Relaxed surfaces of MnCo2Al4 (R-3m)

Miller indices refer to the conventional cell with roughly a = 4.1 Å, c = 19.5 Å. A slab's termination, or an adsorbate's site, needn't be the most stable one. Unless it was free, the lattice is the bulk crystal's, which may come from another functional.

A (11-20) slab with Cl added as an adsorbate (40 Al, 1 Cl, 20 Co and 10 Mn atoms, net moment 0.1 μB), relaxed in r2SCAN with the first 42 atoms held:
71
Lattice="7.0536 0 0 -2.3512 12.8981 0 0 0 22.4248" pbc="T T F"
Al 4.713 1.192 5.764
Al 4.692 5.257 5.764
Al 0.011 7.641 5.764
Al -0.011 11.706 5.764
Mn 0 0 5.883
Co 2.329 1.311 5.949
Al 0 2.618 5.891
Al 2.352 3.831 5.891
Co 0.022 5.138 5.949
Mn 2.351 6.449 5.883
Co 4.68 7.76 5.949
Al 2.351 9.067 5.891
Al 4.703 10.28 5.891
Co 2.373 11.587 5.949
Mn 3.527 0 7.845
Mn -1.176 6.449 7.845
Co 5.863 1.467 7.912
Al 3.547 2.551 7.939
Al 5.858 3.898 7.939
Co 3.542 4.982 7.912
Co 1.16 7.917 7.912
Al -1.156 9 7.939
Al 1.156 10.347 7.939
Co -1.16 11.431 7.912
Al 1.158 1.095 7.96
Al 1.193 5.354 7.96
Al 3.509 7.544 7.96
Al 3.544 11.803 7.96
Mn 0 0 9.962
Al 4.685 1.034 9.962
Co 2.343 1.48 9.962
Al -0.018 2.562 9.962
Al 2.37 3.887 9.962
Co 0.008 4.969 9.962
Al 4.72 5.415 9.962
Mn 2.351 6.449 9.962
Al -0.017 7.483 9.962
Co 4.694 7.929 9.962
Al 2.333 9.011 9.962
Al 4.721 10.336 9.962
Co 2.36 11.418 9.962
Al 0.017 11.864 9.962
Al 1.158 1.105 11.961
Co 5.868 1.469 12.005
Al 3.582 2.537 11.976
Al 5.885 3.896 11.973
Al 1.203 5.401 11.966
Al 3.496 7.529 11.965
Co 1.155 7.923 12.02
Al -1.162 9.009 11.981
Al 1.149 10.353 11.974
Co -1.164 11.437 12.01
Al 3.54 11.805 11.963
Co 3.543 4.965 12.087
Mn -1.175 6.459 12.063
Mn 1.172 12.894 12.074
Al 2.289 3.777 13.928
Co 4.68 7.787 13.948
Co 2.326 1.29 13.961
Co 0.027 5.117 13.966
Al 2.335 9.095 14.012
Al 4.695 10.289 14.038
Co 2.369 11.582 13.97
Mn -2.351 12.893 14.037
Al -0.04 2.605 14.063
Al 4.755 5.255 14.12
Mn 2.331 6.493 14.093
Al 4.71 1.161 14.154
Al -0.004 7.658 14.15
Al -0.012 11.695 14.159
Cl 3.205 4.979 15.929

A (11-20) slab with Cl added as an adsorbate (40 Al, 1 Cl, 20 Co and 10 Mn atoms, net moment 0.3 μB), relaxed in r2SCAN with the first 42 atoms held:
71
Lattice="7.0536 0 0 -2.3512 12.8981 0 0 0 22.4248" pbc="T T F"
Al 4.713 1.192 5.764
Al 4.692 5.257 5.764
Al 0.011 7.641 5.764
Al -0.011 11.706 5.764
Mn 0 0 5.883
Co 2.329 1.311 5.949
Al 0 2.618 5.891
Al 2.352 3.831 5.891
Co 0.022 5.138 5.949
Mn 2.351 6.449 5.883
Co 4.68 7.76 5.949
Al 2.351 9.067 5.891
Al 4.703 10.28 5.891
Co 2.373 11.587 5.949
Mn 3.527 0 7.845
Mn -1.176 6.449 7.845
Co 5.863 1.467 7.912
Al 3.547 2.551 7.939
Al 5.858 3.898 7.939
Co 3.542 4.982 7.912
Co 1.16 7.917 7.912
Al -1.156 9 7.939
Al 1.156 10.347 7.939
Co -1.16 11.431 7.912
Al 1.158 1.095 7.96
Al 1.193 5.354 7.96
Al 3.509 7.544 7.96
Al 3.544 11.803 7.96
Mn 0 0 9.962
Al 4.685 1.034 9.962
Co 2.343 1.48 9.962
Al -0.018 2.562 9.962
Al 2.37 3.887 9.962
Co 0.008 4.969 9.962
Al 4.72 5.415 9.962
Mn 2.351 6.449 9.962
Al -0.017 7.483 9.962
Co 4.694 7.929 9.962
Al 2.333 9.011 9.962
Al 4.721 10.336 9.962
Co 2.36 11.418 9.962
Al 0.017 11.864 9.962
Al 3.572 2.537 11.942
Al 1.167 1.106 11.963
Co 5.873 1.463 12.014
Al 5.866 3.9 11.987
Co 3.549 4.96 12.008
Al 1.206 5.355 11.963
Al 3.495 7.477 11.965
Al -1.224 9.012 11.968
Al 1.111 10.361 11.952
Co -1.165 11.433 12.008
Al 3.54 11.783 11.962
Mn 3.535 0.006 12.081
Mn -1.166 6.466 12.092
Co 1.129 7.913 12.136
Al 2.404 9.134 13.901
Mn -0.003 0.021 14.025
Co 2.344 1.314 13.965
Al 2.419 3.784 13.958
Co 0.051 5.151 13.993
Co 4.617 7.83 13.998
Co 2.378 11.627 13.97
Al 0.023 2.635 14.057
Al 4.703 5.297 14.136
Mn 2.361 6.422 14.083
Al 4.728 10.311 14.07
Al 4.719 1.235 14.164
Al -0.107 7.773 14.183
Al -0.007 11.734 14.158
Cl 0.812 6.493 15.956

A (11-20) slab with Cl added as an adsorbate (40 Al, 1 Cl, 20 Co and 10 Mn atoms, net moment 0.1 μB), relaxed in r2SCAN with the first 42 atoms held:
71
Lattice="7.0536 0 0 -2.3512 12.8981 0 0 0 22.4248" pbc="T T F"
Al 4.713 1.192 5.764
Al 4.692 5.257 5.764
Al 0.011 7.641 5.764
Al -0.011 11.706 5.764
Mn 0 0 5.883
Co 2.329 1.311 5.949
Al 0 2.618 5.891
Al 2.352 3.831 5.891
Co 0.022 5.138 5.949
Mn 2.351 6.449 5.883
Co 4.68 7.76 5.949
Al 2.351 9.067 5.891
Al 4.703 10.28 5.891
Co 2.373 11.587 5.949
Mn 3.527 0 7.845
Mn -1.176 6.449 7.845
Co 5.863 1.467 7.912
Al 3.547 2.551 7.939
Al 5.858 3.898 7.939
Co 3.542 4.982 7.912
Co 1.16 7.917 7.912
Al -1.156 9 7.939
Al 1.156 10.347 7.939
Co -1.16 11.431 7.912
Al 1.158 1.095 7.96
Al 1.193 5.354 7.96
Al 3.509 7.544 7.96
Al 3.544 11.803 7.96
Mn 0 0 9.962
Al 4.685 1.034 9.962
Co 2.343 1.48 9.962
Al -0.018 2.562 9.962
Al 2.37 3.887 9.962
Co 0.008 4.969 9.962
Al 4.72 5.415 9.962
Mn 2.351 6.449 9.962
Al -0.017 7.483 9.962
Co 4.694 7.929 9.962
Al 2.333 9.011 9.962
Al 4.721 10.336 9.962
Co 2.36 11.418 9.962
Al 0.017 11.864 9.962
Al 1.117 10.367 11.943
Al 1.164 1.096 11.96
Co 5.87 1.466 12.003
Al 3.559 2.543 11.976
Al 5.883 3.884 11.965
Co 3.547 4.966 12.006
Al 1.199 5.377 11.975
Al 3.504 7.531 11.981
Al -1.183 8.987 11.978
Co -1.167 11.43 12.006
Al 3.541 11.813 11.958
Mn 3.528 0 12.078
Mn 5.857 6.43 12.061
Co 1.16 7.94 12.089
Mn 0.01 0 14.03
Co 2.336 1.292 13.972
Al 0.003 2.599 14.031
Al 2.36 3.794 14.014
Co 0.053 5.095 13.995
Co 4.633 7.767 14.024
Al 2.328 9.142 13.965
Al 4.716 10.299 13.993
Co 2.373 11.587 13.969
Al 4.736 5.18 14.096
Mn 2.356 6.39 14.093
Al -0.092 7.586 14.103
Al 4.721 1.188 14.153
Al -0.004 11.697 14.162
Cl 3.081 7.82 15.883

A (11-20) slab (40 Al, 20 Co and 10 Mn atoms), relaxed in r2SCAN with the first 42 atoms held:
70
Lattice="7.0536 0 0 -2.3512 12.8981 0 0 0 22.4248" pbc="T T F"
Al 4.713 1.192 5.764
Al 4.692 5.257 5.764
Al 0.011 7.641 5.764
Al -0.011 11.706 5.764
Mn 0 0 5.883
Co 2.329 1.311 5.949
Al 0 2.618 5.891
Al 2.352 3.831 5.891
Co 0.022 5.138 5.949
Mn 2.351 6.449 5.883
Co 4.68 7.76 5.949
Al 2.351 9.067 5.891
Al 4.703 10.28 5.891
Co 2.373 11.587 5.949
Mn 3.527 0 7.845
Mn -1.176 6.449 7.845
Co 5.863 1.467 7.912
Al 3.547 2.551 7.939
Al 5.858 3.898 7.939
Co 3.542 4.982 7.912
Co 1.16 7.917 7.912
Al -1.156 9 7.939
Al 1.156 10.347 7.939
Co -1.16 11.431 7.912
Al 1.158 1.095 7.96
Al 1.193 5.354 7.96
Al 3.509 7.544 7.96
Al 3.544 11.803 7.96
Mn 0 0 9.962
Al 4.685 1.034 9.962
Co 2.343 1.48 9.962
Al -0.018 2.562 9.962
Al 2.37 3.887 9.962
Co 0.008 4.969 9.962
Al 4.72 5.415 9.962
Mn 2.351 6.449 9.962
Al -0.017 7.483 9.962
Co 4.694 7.929 9.962
Al 2.333 9.011 9.962
Al 4.721 10.336 9.962
Co 2.36 11.418 9.962
Al 0.017 11.864 9.962
Al 1.159 1.095 11.965
Co 5.863 1.467 12.01
Al 3.547 2.551 11.987
Al 5.859 3.898 11.986
Co 3.542 4.982 12.011
Al 1.193 5.354 11.965
Al 3.509 7.545 11.965
Co 1.161 7.915 12.011
Al -1.155 9 11.987
Al 1.157 10.347 11.987
Co -1.161 11.431 12.011
Al 3.544 11.804 11.965
Mn 3.527 0 12.08
Mn -1.176 6.449 12.079
Mn 0 0 14.042
Co 2.329 1.31 13.976
Al 0 2.618 14.034
Al 2.351 3.832 14.033
Co 0.021 5.138 13.974
Mn 2.351 6.45 14.042
Co 4.68 7.759 13.976
Al 2.351 9.067 14.035
Al 4.703 10.28 14.033
Co 2.373 11.588 13.976
Al 4.714 1.193 14.16
Al 4.692 5.255 14.16
Al 0.011 7.642 14.161
Al -0.011 11.705 14.16
